Relaxed structures: Fm-3m Ir(111) on P3121 AlAsO4(0001)

13 cells of Ir(111) on 4 of AlAsO4(0001), with [3-41] along [11-20]; the film is strained by +1.5% and +1.5% in the plane and −0.6% along its normal. The learned potential PET-MAD placed the film on the substrate, for up to three pairs of terminations. DFT then relaxed up to 6 Å on each side of the interface, with the rest of the substrate held and the rest of the film rigid, and the same atoms of each slab alone.

The interface (Al20As20Ir78O80), relaxed in r2SCAN+rVV10:
198
Lattice="9.917 0 0 -4.9585 8.5884 0 0 0 44.8" pbc="T T F"
O 3.494 8.471 7.049
O 1.293 5.022 7.329
O -2.058 8.518 7.322
O -1.445 3.901 7.446
Al 4.256 1.014 7.528
O 5.782 4.18 7.491
O 5.675 0.034 7.761
Al -2.66 5.194 7.831
As 7.442 0.261 8.228
As 0.023 4.566 8.193
O 3.868 2.511 8.406
O -3.512 6.684 8.536
As 4.735 3.927 8.819
As -2.834 8.201 8.844
O -1.172 5.628 9.02
O 7.306 1.677 9.092
O 1.161 0.906 9.232
O 3.72 5.197 9.182
O 0.611 3.686 9.551
O 2.937 7.861 9.617
O -1.623 8.152 9.99
O 5.757 3.74 10.1
Al 1.283 2.336 10.395
Al 3.776 6.564 10.39
Al 6.499 2.178 10.523
Al -1.051 6.541 10.521
O 5.448 6.797 11.044
O 2.931 2.506 11.055
O 0.546 6.844 11.062
O 7.91 2.769 11.276
O 5.39 1.583 11.789
O 0.441 1.688 11.798
O 2.933 5.977 11.824
O -2.026 5.998 11.865
As -1.114 1.929 12.385
As 3.845 1.929 12.385
As -3.593 6.223 12.385
As 1.366 6.223 12.385
O 3.237 0.441 12.877
O 8.195 0.441 12.877
O 0.758 4.735 12.877
O 5.716 4.735 12.877
O -1.241 2.978 13.699
O 3.717 2.978 13.699
O -3.72 7.272 13.699
O 1.238 7.272 13.699
Al 2.241 0 14.252
Al 7.199 0 14.252
Al -0.239 4.294 14.252
Al 4.72 4.294 14.252
O 1.238 1.317 14.806
O 6.197 1.317 14.806
O -1.241 5.611 14.806
O 3.717 5.611 14.806
O 0.758 3.853 15.627
O 5.716 3.853 15.627
O -1.722 8.147 15.627
O 3.237 8.147 15.627
As 1.366 2.365 16.12
As 6.324 2.365 16.12
As -1.114 6.66 16.12
As 3.845 6.66 16.12
O 2.958 2.583 16.613
O 7.917 2.583 16.613
O 0.479 6.877 16.613
O 5.437 6.877 16.613
O 0.521 1.73 17.434
O 5.48 1.73 17.434
O -1.958 6.025 17.434
O 3 6.025 17.434
Al -1.12 1.94 17.988
Al 3.838 1.94 17.988
Al -3.6 6.235 17.988
Al 1.359 6.235 17.988
O 3.199 0.414 18.542
O 8.158 0.414 18.542
O 0.72 4.708 18.542
O 5.679 4.708 18.542
O -1.236 3.024 19.363
O 3.722 3.024 19.363
O -3.716 7.318 19.363
O 1.243 7.318 19.363
As -2.733 8.582 19.831
As 4.776 4.225 19.877
As -0.263 4.317 19.854
As 2.274 8.536 19.865
O 1.302 1.308 20.304
O 6.223 1.168 20.393
O 3.721 5.423 20.372
O -1.172 5.576 20.516
O 5.833 3.766 21.098
O 0.763 3.913 21.112
O 3.293 8.054 21.107
O -1.805 8.194 21.164
Al 1.661 2.5 21.528
Al 3.826 6.508 21.724
Al 6.346 2.23 21.773
Al -1.036 6.785 21.82
O 3.242 2.858 22.127
O 5.537 6.425 22.135
O 8.029 2.07 22.261
O 0.544 7.287 22.38
O 0.771 1.955 22.991
O 2.851 6.122 23.13
O 5.442 1.775 23.191
O -1.979 6.414 23.367
As -0.825 2.479 23.467
As 3.854 2.171 23.569
O -0.875 4.123 23.588
As 6.185 6.375 23.68
As 1.559 7.04 23.727
O 2.938 0.774 23.833
O -4.322 7.79 24.381
Al 1.269 0.876 24.563
O 5.996 4.994 24.572
O 2.095 8.343 24.603
O 0.563 6.058 24.718
O -0.64 1.453 24.806
O 3.705 3.311 24.777
Al -1.14 5.439 24.786
Ir 3.924 2.978 26.832
Ir 5.85 4.973 26.826
Ir 2.376 8.264 26.812
Ir 4.665 0.366 26.921
Ir 2.039 1.007 26.902
Ir -0.683 1.702 26.904
Ir 6.592 2.336 26.917
Ir 1.258 3.639 26.934
Ir -1.396 4.287 26.918
Ir 3.188 5.643 26.922
Ir 0.544 6.28 26.893
Ir -2.143 6.975 26.88
Ir 5.095 7.593 26.873
Ir 0.518 0.562 29.031
Ir 7.753 1.211 29.022
Ir 5.073 1.892 29.032
Ir 2.435 2.559 29.047
Ir 4.349 4.519 29.006
Ir 1.662 5.181 29.05
Ir -1.009 5.848 29.041
Ir -3.678 6.499 29.038
Ir 3.579 7.195 28.995
Ir 0.891 7.834 29.023
Ir -0.245 3.185 29.064
Ir 6.975 3.876 29.051
Ir -1.773 8.48 29.081
Ir 8.906 0.12 31.213
Ir 6.242 0.783 31.239
Ir 3.573 1.448 31.234
Ir 0.901 2.096 31.237
Ir 8.149 2.76 31.222
Ir 5.467 3.426 31.23
Ir 2.813 4.097 31.239
Ir 0.146 4.749 31.231
Ir -2.541 5.404 31.223
Ir 4.714 6.071 31.226
Ir 2.054 6.734 31.218
Ir -0.612 7.386 31.237
Ir -3.29 8.041 31.229
Ir 4.709 0.342 33.437
Ir 2.039 1.003 33.437
Ir -0.63 1.664 33.437
Ir 6.617 2.324 33.437
Ir 3.947 2.985 33.437
Ir 1.277 3.646 33.437
Ir -1.393 4.306 33.437
Ir 5.854 4.967 33.437
Ir 3.184 5.628 33.437
Ir 0.514 6.288 33.437
Ir -2.156 6.949 33.437
Ir 5.091 7.609 33.437
Ir 2.421 8.27 33.437
Ir 0.514 0.565 35.625
Ir 7.761 1.225 35.625
Ir 5.091 1.886 35.625
Ir 2.421 2.547 35.625
Ir -0.249 3.207 35.625
Ir 6.998 3.868 35.625
Ir 4.328 4.529 35.625
Ir 1.658 5.189 35.625
Ir -1.012 5.85 35.625
Ir -3.682 6.511 35.625
Ir 3.565 7.171 35.625
Ir 0.895 7.832 35.625
Ir -1.775 8.492 35.625
Ir 8.905 0.124 37.765
Ir 6.235 0.785 37.765
Ir 3.565 1.446 37.765
Ir 0.895 2.106 37.765
Ir 8.142 2.767 37.765
Ir 5.472 3.427 37.765
Ir 2.802 4.088 37.765
Ir 0.132 4.749 37.765
Ir -2.538 5.409 37.765
Ir 4.709 6.07 37.765
Ir 2.039 6.731 37.765
Ir -0.631 7.391 37.765
Ir -3.301 8.052 37.765

The strained slab of Fm-3m Ir(111) alone (Ir78), relaxed in r2SCAN+rVV10:
78
Lattice="9.917 0 0 -4.9585 8.5884 0 0 0 24" pbc="T T F"
Ir 4.742 0.344 6.57
Ir 2.072 1.005 6.57
Ir -0.598 1.665 6.57
Ir 6.649 2.326 6.57
Ir 3.979 2.987 6.57
Ir 1.309 3.648 6.57
Ir -1.361 4.308 6.57
Ir 5.886 4.969 6.57
Ir 3.216 5.629 6.57
Ir 0.546 6.29 6.57
Ir -2.124 6.951 6.57
Ir 5.123 7.611 6.57
Ir 2.453 8.272 6.57
Ir 0.554 0.547 8.714
Ir 7.801 1.207 8.714
Ir 5.131 1.868 8.714
Ir 2.461 2.529 8.714
Ir -0.209 3.189 8.714
Ir 7.038 3.85 8.714
Ir 4.368 4.511 8.714
Ir 1.698 5.171 8.714
Ir -0.972 5.832 8.714
Ir -3.642 6.493 8.714
Ir 3.605 7.153 8.714
Ir 0.935 7.814 8.714
Ir -1.735 8.474 8.714
Ir 8.953 0.11 10.903
Ir 6.283 0.771 10.903
Ir 3.613 1.431 10.903
Ir 0.943 2.092 10.903
Ir 8.19 2.753 10.903
Ir 5.52 3.413 10.903
Ir 2.85 4.074 10.903
Ir 0.18 4.735 10.903
Ir -2.49 5.395 10.903
Ir 4.758 6.056 10.903
Ir 2.087 6.717 10.903
Ir -0.583 7.377 10.903
Ir -3.253 8.038 10.903
Ir 4.743 0.335 13.112
Ir 2.073 0.996 13.112
Ir -0.597 1.656 13.112
Ir 6.65 2.317 13.112
Ir 3.98 2.978 13.112
Ir 1.31 3.638 13.112
Ir -1.36 4.299 13.112
Ir 5.887 4.96 13.112
Ir 3.217 5.62 13.112
Ir 0.547 6.281 13.112
Ir -2.123 6.941 13.112
Ir 5.124 7.602 13.112
Ir 2.454 8.263 13.112
Ir 0.547 0.557 15.3
Ir 7.794 1.218 15.3
Ir 5.124 1.879 15.3
Ir 2.454 2.539 15.3
Ir -0.216 3.2 15.3
Ir 7.032 3.861 15.3
Ir 4.362 4.521 15.3
Ir 1.691 5.182 15.3
Ir -0.978 5.843 15.3
Ir -3.648 6.503 15.3
Ir 3.599 7.164 15.3
Ir 0.929 7.824 15.3
Ir -1.741 8.485 15.3
Ir 8.938 0.117 17.44
Ir 6.268 0.777 17.44
Ir 3.598 1.438 17.44
Ir 0.928 2.099 17.44
Ir 8.175 2.759 17.44
Ir 5.505 3.42 17.44
Ir 2.835 4.081 17.44
Ir 0.165 4.741 17.44
Ir -2.505 5.402 17.44
Ir 4.742 6.063 17.44
Ir 2.072 6.723 17.44
Ir -0.598 7.384 17.44
Ir -3.268 8.045 17.44
